Relaxed surfaces of Fe9Co7 (Pm-3m)

Miller indices refer to the conventional cell with roughly a = 5.6 Å. A slab's termination, or an adsorbate's site, needn't be the most stable one. Unless it was free, the lattice is the bulk crystal's, which may come from another functional.

A (110) slab with Co4Fe4 beyond the crystal's formula (25 Co and 31 Fe atoms, net moment 125.8 μB), relaxed in PBEsol:
56
Lattice="5.6025 0 0 0 7.9232 0 0 0 26.025" pbc="T T F"
Fe 1.399 0 7.045
Fe 4.204 0 7.045
Fe 1.403 3.962 7.044
Fe 4.199 3.962 7.044
Co 0 1.983 7.174
Co 2.801 1.983 7.177
Co 0 5.94 7.174
Co 2.801 5.94 7.177
Fe 0 0 9.045
Co 2.801 0 9.046
Fe 1.401 1.981 9.042
Fe 4.201 1.981 9.042
Co 0 3.962 9.044
Co 2.801 3.962 9.045
Fe 1.401 5.942 9.042
Fe 4.201 5.942 9.042
Fe 1.4 0 11.029
Fe 4.202 0 11.029
Co 0 1.981 11.036
Co 2.801 1.981 11.036
Fe 1.4 3.962 11.03
Fe 4.203 3.962 11.03
Co 0 5.942 11.036
Co 2.801 5.942 11.036
Co 0 0 13.013
Co 2.801 0 13.013
Fe 1.4 1.981 13.013
Fe 4.202 1.981 13.013
Fe 0 3.962 13.013
Co 2.801 3.962 13.013
Fe 1.4 5.942 13.013
Fe 4.202 5.942 13.013
Fe 1.4 0 14.996
Fe 4.202 0 14.996
Co 0 1.981 14.989
Co 2.801 1.981 14.989
Fe 1.4 3.962 14.995
Fe 4.203 3.962 14.995
Co 0 5.942 14.989
Co 2.801 5.942 14.989
Fe 0 0 16.981
Co 2.801 0 16.979
Fe 1.401 1.981 16.983
Fe 4.201 1.981 16.983
Co 0 3.962 16.981
Co 2.801 3.962 16.98
Fe 1.401 5.942 16.983
Fe 4.201 5.942 16.983
Co 2.801 1.983 18.848
Co 2.801 5.94 18.848
Co 0 1.983 18.852
Co 0 5.94 18.852
Fe 1.399 0 18.98
Fe 4.204 0 18.98
Fe 1.403 3.962 18.981
Fe 4.199 3.962 18.981

A (110) slab with Co6Fe2 beyond the crystal's formula (27 Co and 29 Fe atoms, net moment 124.4 μB), relaxed in PBEsol:
56
Lattice="5.6025 0 0 0 7.9232 0 0 0 26.025" pbc="T T F"
Fe 1.404 3.962 7.033
Fe 4.201 3.962 7.044
Fe 1.405 0 7.051
Co 4.214 0 7.117
Co 2.815 1.983 7.174
Co 5.59 1.982 7.169
Co 2.815 5.94 7.174
Co 5.59 5.941 7.169
Fe 0.002 0 9.04
Fe 1.4 1.982 9.035
Fe 4.199 1.98 9.045
Co 0.002 3.962 9.037
Co 2.799 3.962 9.037
Fe 1.4 5.941 9.035
Fe 4.199 5.944 9.045
Co 2.789 0 9.054
Fe 1.401 0 11.034
Fe 4.203 0 11.03
Co 0 1.982 11.035
Co 2.801 1.983 11.034
Fe 1.399 3.962 11.028
Fe 4.203 3.962 11.025
Co 0 5.941 11.035
Co 2.801 5.94 11.034
Co 0 0 13.013
Co 2.801 0 13.013
Fe 1.4 1.982 13.012
Fe 4.202 1.982 13.013
Fe 0 3.962 13.013
Co 2.801 3.962 13.013
Fe 1.4 5.941 13.012
Fe 4.202 5.941 13.013
Fe 1.4 0 14.995
Fe 4.201 0 14.991
Co 0 1.982 14.99
Co 2.802 1.983 14.991
Fe 1.4 3.962 15
Fe 4.203 3.962 14.997
Co 0 5.941 14.99
Co 2.802 5.94 14.991
Co 2.813 0 16.971
Fe 5.6 0 16.985
Fe 1.403 1.98 16.98
Fe 4.202 1.982 16.99
Co 2.804 3.962 16.988
Co 5.601 3.962 16.988
Fe 1.403 5.944 16.98
Fe 4.202 5.941 16.99
Co 1.389 0 18.909
Co 0.012 1.982 18.856
Co 2.788 1.983 18.851
Co 0.012 5.941 18.856
Co 2.788 5.94 18.851
Fe 4.197 0 18.974
Fe 1.402 3.962 18.981
Fe 4.199 3.962 18.992

A (110) slab with Co3Fe5 beyond the crystal's formula (24 Co and 32 Fe atoms, net moment 126.9 μB), relaxed in PBEsol:
56
Lattice="5.6025 0 0 0 7.9232 0 0 0 26.0247" pbc="T T F"
Fe 0 0 7.084
Fe 1.41 1.994 7.06
Fe 4.192 1.994 7.06
Fe 1.41 5.929 7.06
Fe 4.192 5.929 7.06
Co 2.801 0 7.169
Co 0 3.962 7.181
Co 2.801 3.962 7.189
Fe 1.395 0 9.029
Fe 4.207 0 9.029
Co 0 1.974 9.042
Co 0 5.949 9.042
Co 2.801 1.979 9.05
Fe 1.397 3.962 9.054
Fe 4.206 3.962 9.054
Co 2.801 5.944 9.05
Co 0 0 11.029
Co 2.801 0 11.024
Fe 1.4 1.98 11.031
Fe 4.202 1.98 11.031
Fe 0 3.962 11.045
Co 2.801 3.962 11.043
Fe 1.4 5.943 11.031
Fe 4.202 5.943 11.031
Fe 1.401 0 13.005
Fe 4.202 0 13.005
Co 0 1.981 13.012
Co 2.801 1.981 13.012
Fe 1.401 3.962 13.02
Fe 4.202 3.962 13.02
Co 0 5.942 13.012
Co 2.801 5.942 13.012
Fe 0 0 14.98
Co 2.801 0 14.982
Fe 1.4 1.982 14.994
Fe 4.202 1.982 14.994
Co 0 3.962 14.996
Co 2.801 3.962 15.001
Fe 1.4 5.942 14.994
Fe 4.202 5.942 14.994
Fe 1.397 0 16.97
Fe 4.206 0 16.97
Co 0 1.987 16.983
Co 2.801 1.982 16.974
Fe 1.395 3.962 16.996
Fe 4.207 3.962 16.996
Co 0 5.936 16.983
Co 2.801 5.941 16.974
Co 0 0 18.843
Co 2.801 0 18.836
Fe 0 3.962 18.941
Co 2.801 3.962 18.856
Fe 1.41 1.967 18.965
Fe 4.192 1.967 18.965
Fe 1.41 5.956 18.965
Fe 4.192 5.956 18.965

A (110) slab with Co2Fe6 beyond the crystal's formula (23 Co and 33 Fe atoms, net moment 127.4 μB), relaxed in PBEsol:
56
Lattice="5.6025 0 0 0 7.9232 0 0 0 26.025" pbc="T T F"
Fe 2.801 1.98 7.077
Fe 1.395 3.972 7.064
Fe 4.208 3.972 7.064
Fe 1.39 7.91 7.063
Fe 4.212 7.91 7.063
Co 0 1.981 7.161
Co 0 5.938 7.182
Co 2.801 5.939 7.181
Co 2.801 0.003 9.046
Fe 1.408 1.982 9.03
Fe 4.195 1.982 9.03
Co 2.801 3.956 9.045
Fe 0 0.001 9.05
Co 0 3.96 9.052
Fe 1.403 5.942 9.052
Fe 4.2 5.942 9.052
Fe 1.401 0.002 11.03
Fe 4.202 0.002 11.03
Co 0 1.982 11.027
Co 2.801 1.982 11.03
Fe 1.4 3.961 11.032
Fe 4.202 3.961 11.032
Co 0 5.943 11.042
Co 2.801 5.942 11.042
Co 0 0 13.013
Co 2.801 0 13.013
Fe 1.4 1.981 13.006
Fe 4.202 1.981 13.006
Fe 0 3.962 13.013
Co 2.801 3.962 13.013
Fe 1.4 5.942 13.019
Fe 4.202 5.942 13.019
Co 0 1.98 14.983
Co 2.801 1.981 14.983
Fe 1.4 3.962 14.994
Fe 4.202 3.962 14.994
Co 0 5.941 14.998
Co 2.801 5.941 14.995
Fe 1.401 7.921 14.995
Fe 4.202 7.921 14.995
Fe 1.403 1.981 16.973
Fe 4.2 1.981 16.973
Co 0 3.963 16.973
Co 2.801 3.967 16.98
Fe 1.408 5.941 16.995
Fe 4.195 5.941 16.995
Fe 0 7.922 16.975
Co 2.801 7.92 16.979
Co 0 1.985 18.843
Co 2.801 1.984 18.844
Co 0 5.942 18.864
Fe 2.801 5.944 18.948
Fe 1.39 0.014 18.962
Fe 4.212 0.014 18.962
Fe 1.395 3.952 18.961
Fe 4.208 3.952 18.961

A (110) slab with Co8 beyond the crystal's formula (29 Co and 27 Fe atoms, net moment 122.8 μB), relaxed in PBEsol:
56
Lattice="5.6025 0 0 0 7.9232 0 0 0 26.025" pbc="T T F"
Fe 1.406 0 7.055
Co 4.218 0 7.115
Co 1.403 3.962 7.114
Fe 4.2 3.962 7.062
Co 0.001 1.985 7.159
Co 2.8 1.984 7.166
Co 0.001 5.938 7.159
Co 2.8 5.939 7.166
Fe 0.002 0 9.037
Fe 1.4 1.987 9.036
Fe 4.199 1.976 9.037
Fe 1.4 5.937 9.036
Fe 4.199 5.947 9.037
Co 2.79 0 9.051
Co 2.811 3.962 9.052
Co 5.592 3.962 9.051
Fe 1.401 0 11.033
Fe 4.203 0 11.028
Co 0 1.98 11.035
Co 2.801 1.982 11.034
Fe 1.399 3.962 11.031
Fe 4.202 3.962 11.033
Co 0 5.943 11.035
Co 2.801 5.941 11.034
Co 0 0 13.013
Co 2.801 0 13.013
Fe 1.4 1.981 13.013
Fe 4.202 1.981 13.012
Fe 0 3.962 13.013
Co 2.801 3.962 13.013
Fe 1.4 5.942 13.013
Fe 4.202 5.942 13.012
Fe 1.4 0 14.997
Fe 4.201 0 14.992
Co 0 1.98 14.99
Co 2.802 1.982 14.991
Fe 1.4 3.962 14.992
Fe 4.204 3.962 14.994
Co 0 5.943 14.99
Co 2.802 5.941 14.991
Co 2.812 0 16.974
Fe 5.6 0 16.988
Fe 1.403 1.976 16.988
Fe 4.203 1.987 16.989
Co 0.01 3.962 16.974
Co 2.792 3.962 16.973
Fe 1.403 5.947 16.988
Fe 4.203 5.937 16.989
Co 1.385 0 18.91
Co 2.802 1.984 18.859
Co 5.602 1.985 18.866
Co 4.199 3.962 18.911
Co 2.802 5.939 18.859
Co 5.602 5.938 18.866
Fe 4.197 0 18.97
Fe 1.403 3.962 18.963

A (110) slab with Co17Fe7 beyond the crystal's formula (31 Co and 25 Fe atoms, net moment 120.9 μB), relaxed in PBEsol:
56
Lattice="5.6025 0 0 0 7.9232 0 0 0 26.025" pbc="T T F"
Co 1.394 0 7.14
Co 4.211 0 7.136
Co 1.402 3.962 7.118
Fe 4.199 3.962 7.053
Co 0.012 1.988 7.154
Co 2.788 1.988 7.161
Co 0.012 5.935 7.154
Co 2.788 5.935 7.161
Fe 0.001 0 9.043
Fe 1.402 1.984 9.038
Fe 4.2 1.977 9.028
Co 2.814 3.962 9.048
Co 5.591 3.962 9.048
Fe 1.402 5.94 9.038
Fe 4.2 5.946 9.028
Co 2.802 0 9.069
Fe 1.401 0 11.036
Fe 4.202 0 11.037
Co 2.802 1.984 11.034
Co 5.602 1.981 11.034
Fe 1.399 3.962 11.028
Fe 4.203 3.962 11.032
Co 2.802 5.939 11.034
Co 5.602 5.942 11.034
Co 0 0 13.013
Co 2.801 0 13.013
Fe 1.401 1.982 13.012
Fe 4.202 1.982 13.013
Fe 0 3.962 13.013
Co 2.801 3.962 13.013
Fe 1.401 5.941 13.012
Fe 4.202 5.941 13.013
Fe 1.401 0 14.988
Fe 4.201 0 14.989
Co 0.001 1.981 14.991
Co 2.801 1.984 14.991
Fe 1.4 3.962 14.993
Fe 4.203 3.962 14.997
Co 0.001 5.942 14.991
Co 2.801 5.939 14.991
Co 2.801 0 16.956
Fe 5.602 0 16.982
Fe 1.402 1.977 16.997
Fe 4.201 1.984 16.987
Co 0.012 3.962 16.977
Co 2.788 3.962 16.977
Fe 1.402 5.946 16.997
Fe 4.201 5.94 16.987
Co 1.392 0 18.889
Co 4.208 0 18.885
Co 2.814 1.988 18.864
Co 5.591 1.988 18.871
Co 4.2 3.962 18.907
Co 2.814 5.935 18.864
Co 5.591 5.935 18.871
Fe 1.403 3.962 18.972

A (110) slab with CoFe7 beyond the crystal's formula (22 Co and 34 Fe atoms, net moment 128.4 μB), relaxed in PBEsol:
56
Lattice="5.6025 0 0 0 7.9232 0 0 0 26.0247" pbc="T T F"
Fe 0 0 7.064
Fe 2.801 0 7.071
Fe 1.401 2.004 7.074
Fe 4.201 2.004 7.074
Fe 1.401 5.919 7.074
Fe 4.201 5.919 7.074
Co 0 3.962 7.189
Co 2.801 3.962 7.191
Fe 1.401 0 9.017
Fe 4.201 0 9.017
Co 0 1.973 9.048
Co 2.801 1.977 9.049
Co 2.801 5.947 9.049
Co 0 5.95 9.048
Fe 1.399 3.962 9.061
Fe 4.204 3.962 9.061
Co 0 0 11.02
Co 2.801 0 11.018
Fe 1.4 1.979 11.032
Fe 4.202 1.979 11.032
Fe 0 3.962 11.049
Co 2.801 3.962 11.049
Fe 1.4 5.944 11.032
Fe 4.202 5.944 11.032
Fe 1.4 0 13
Fe 4.202 0 13
Co 0 1.981 13.012
Co 2.801 1.981 13.012
Fe 1.4 3.962 13.025
Fe 4.202 3.962 13.025
Co 0 5.942 13.012
Co 2.801 5.942 13.012
Fe 0 0 14.976
Co 2.801 0 14.976
Fe 1.4 1.983 14.993
Fe 4.202 1.983 14.993
Co 0 3.962 15.004
Co 2.801 3.962 15.006
Fe 1.4 5.94 14.993
Fe 4.202 5.94 14.993
Fe 1.399 0 16.964
Fe 4.204 0 16.964
Co 0 1.989 16.977
Co 2.801 1.985 16.975
Fe 1.401 3.962 17.007
Fe 4.201 3.962 17.007
Co 0 5.934 16.977
Co 2.801 5.938 16.975
Co 0 0 18.836
Co 2.801 0 18.834
Fe 1.401 1.958 18.951
Fe 4.201 1.958 18.951
Fe 0 3.962 18.961
Fe 2.801 3.962 18.954
Fe 1.401 5.965 18.951
Fe 4.201 5.965 18.951

A (110) slab with Fe8 beyond the crystal's formula (21 Co and 35 Fe atoms, net moment 128.8 μB), relaxed in PBEsol:
56
Lattice="5.6025 0 0 0 7.9232 0 0 0 26.025" pbc="T T F"
Fe 1.382 0 7.073
Fe 4.22 0 7.073
Fe 2.801 1.981 7.078
Fe 1.386 3.962 7.075
Fe 4.216 3.962 7.075
Fe 2.801 5.942 7.078
Co 0 1.981 7.164
Co 0 5.942 7.164
Fe 0 0 9.05
Co 2.801 0 9.04
Fe 1.409 1.982 9.035
Fe 4.193 1.982 9.035
Co 2.801 3.962 9.038
Fe 1.409 5.941 9.035
Fe 4.193 5.941 9.035
Co 0 3.962 9.052
Fe 1.401 0 11.029
Fe 4.202 0 11.029
Co 0 1.982 11.03
Co 2.801 1.982 11.034
Fe 1.401 3.962 11.03
Fe 4.202 3.962 11.03
Co 0 5.941 11.03
Co 2.801 5.942 11.034
Co 0 0 13.013
Co 2.801 0 13.013
Fe 1.4 1.981 13.013
Fe 4.202 1.981 13.013
Fe 0 3.962 13.013
Co 2.801 3.962 13.013
Fe 1.4 5.942 13.013
Fe 4.202 5.942 13.013
Fe 1.401 0 14.996
Fe 4.202 0 14.996
Co 0 1.982 14.995
Co 2.801 1.982 14.992
Fe 1.401 3.962 14.995
Fe 4.202 3.962 14.995
Co 0 5.941 14.995
Co 2.801 5.942 14.992
Fe 0 0 16.975
Co 2.801 0 16.985
Fe 1.409 1.982 16.99
Fe 4.193 1.982 16.99
Co 0 3.962 16.973
Co 2.801 3.962 16.987
Fe 1.409 5.941 16.99
Fe 4.193 5.941 16.99
Co 0 1.981 18.861
Fe 2.801 1.981 18.947
Co 0 5.942 18.861
Fe 2.801 5.942 18.947
Fe 1.382 0 18.952
Fe 4.22 0 18.952
Fe 1.386 3.962 18.95
Fe 4.216 3.962 18.95

A (110) slab with Co19Fe5 beyond the crystal's formula (33 Co and 23 Fe atoms, net moment 119 μB), relaxed in PBEsol:
56
Lattice="5.6025 0 0 0 7.9232 0 0 0 26.025" pbc="T T F"
Co 1.393 0 7.134
Co 4.209 0 7.134
Co 0 1.983 7.137
Co 2.801 1.983 7.146
Co 1.403 3.962 7.144
Co 4.199 3.962 7.144
Co 0 5.94 7.137
Co 2.801 5.94 7.146
Fe 0 0 9.037
Fe 1.402 1.983 9.023
Fe 4.201 1.983 9.023
Fe 1.402 5.94 9.023
Fe 4.201 5.94 9.023
Co 2.801 0 9.065
Co 0 3.962 9.071
Co 2.801 3.962 9.073
Fe 1.401 0 11.033
Fe 4.202 0 11.033
Co 0 1.98 11.032
Co 2.801 1.982 11.032
Fe 1.4 3.962 11.038
Fe 4.203 3.962 11.038
Co 0 5.943 11.032
Co 2.801 5.941 11.032
Co 0 0 13.013
Co 2.801 0 13.013
Fe 1.401 1.98 13.013
Fe 4.202 1.98 13.013
Fe 0 3.962 13.013
Co 2.801 3.962 13.013
Fe 1.401 5.943 13.013
Fe 4.202 5.943 13.013
Fe 1.401 0 14.992
Fe 4.202 0 14.992
Co 0 1.98 14.993
Co 2.801 1.982 14.993
Fe 1.4 3.962 14.987
Fe 4.203 3.962 14.987
Co 0 5.943 14.993
Co 2.801 5.941 14.993
Fe 0 0 16.988
Co 2.801 0 16.96
Fe 1.402 1.983 17.002
Fe 4.201 1.983 17.002
Co 0 3.962 16.954
Co 2.801 3.962 16.952
Fe 1.402 5.94 17.002
Fe 4.201 5.94 17.002
Co 1.393 0 18.891
Co 4.209 0 18.891
Co 0 1.983 18.888
Co 2.801 1.983 18.879
Co 1.403 3.962 18.881
Co 4.199 3.962 18.881
Co 0 5.94 18.888
Co 2.801 5.94 18.879

A (110) slab with Co20Fe4 beyond the crystal's formula (34 Co and 22 Fe atoms, net moment 118.2 μB), relaxed in PBEsol:
56
Lattice="5.6025 0 0 0 7.9232 0 0 0 26.0247" pbc="T T F"
Co 0 0 7.146
Co 2.801 0 7.147
Co 1.401 1.983 7.14
Co 4.202 1.983 7.14
Co 0 3.962 7.144
Co 2.801 3.962 7.144
Co 1.401 5.94 7.14
Co 4.202 5.94 7.14
Fe 1.401 0 9.024
Fe 4.201 0 9.024
Fe 1.399 3.962 9.027
Fe 4.203 3.962 9.027
Co 0 1.977 9.067
Co 2.801 1.981 9.068
Co 0 5.947 9.067
Co 2.801 5.942 9.068
Co 0 0 11.031
Co 2.801 0 11.031
Fe 1.4 1.982 11.036
Fe 4.203 1.982 11.036
Fe 0 3.962 11.033
Co 2.801 3.962 11.034
Fe 1.4 5.941 11.036
Fe 4.203 5.941 11.036
Fe 1.4 0 13.011
Fe 4.203 0 13.011
Co 0 1.981 13.012
Co 2.801 1.981 13.012
Fe 1.4 3.962 13.013
Fe 4.203 3.962 13.013
Co 0 5.942 13.012
Co 2.801 5.942 13.012
Fe 0 0 14.991
Co 2.801 0 14.991
Fe 1.4 1.98 14.988
Fe 4.203 1.98 14.988
Co 0 3.962 14.994
Co 2.801 3.962 14.994
Fe 1.4 5.943 14.988
Fe 4.203 5.943 14.988
Fe 1.399 0 16.997
Fe 4.203 0 16.997
Co 0 1.985 16.958
Co 2.801 1.98 16.956
Fe 1.401 3.962 17.001
Fe 4.201 3.962 17.001
Co 0 5.938 16.958
Co 2.801 5.943 16.956
Co 0 0 18.881
Co 2.801 0 18.881
Co 1.401 1.978 18.884
Co 4.202 1.978 18.884
Co 0 3.962 18.879
Co 2.801 3.962 18.878
Co 1.401 5.945 18.884
Co 4.202 5.945 18.884

A (110) slab with Co6Fe18 beyond the crystal's formula (20 Co and 36 Fe atoms, net moment 129.7 μB), relaxed in PBEsol:
56
Lattice="5.6025 0 0 0 7.9232 0 0 0 26.0247" pbc="T T F"
Fe 0 0 7.096
Fe 1.409 1.972 7.091
Fe 4.193 1.972 7.091
Fe 0 3.962 7.067
Fe 2.801 3.962 7.078
Fe 1.409 5.951 7.091
Fe 4.193 5.951 7.091
Co 2.801 0 7.178
Fe 1.395 0 9.046
Fe 4.207 0 9.046
Co 0 1.98 9.046
Fe 1.399 3.962 9.032
Fe 4.204 3.962 9.032
Co 0 5.944 9.046
Co 2.801 1.985 9.054
Co 2.801 5.938 9.054
Co 0 0 11.04
Co 2.801 0 11.036
Fe 1.401 1.982 11.033
Fe 4.202 1.982 11.033
Fe 0 3.962 11.027
Co 2.801 3.962 11.028
Fe 1.401 5.941 11.033
Fe 4.202 5.941 11.033
Fe 1.401 0 13.016
Fe 4.202 0 13.016
Co 0 1.981 13.012
Co 2.801 1.981 13.012
Fe 1.401 3.962 13.008
Fe 4.202 3.962 13.008
Co 0 5.942 13.012
Co 2.801 5.942 13.012
Fe 0 0 14.998
Co 2.801 0 14.997
Fe 1.401 1.98 14.992
Fe 4.202 1.98 14.992
Co 0 3.962 14.985
Co 2.801 3.962 14.989
Fe 1.401 5.943 14.992
Fe 4.202 5.943 14.992
Fe 1.399 0 16.993
Fe 4.204 0 16.993
Co 0 1.982 16.978
Co 2.801 1.977 16.97
Fe 1.395 3.962 16.979
Fe 4.207 3.962 16.979
Co 0 5.941 16.978
Co 2.801 5.946 16.97
Co 2.801 3.962 18.847
Fe 2.801 0 18.947
Fe 1.409 1.989 18.933
Fe 4.193 1.989 18.933
Fe 0 3.962 18.929
Fe 1.409 5.934 18.933
Fe 4.193 5.934 18.933
Fe 0 0 18.958
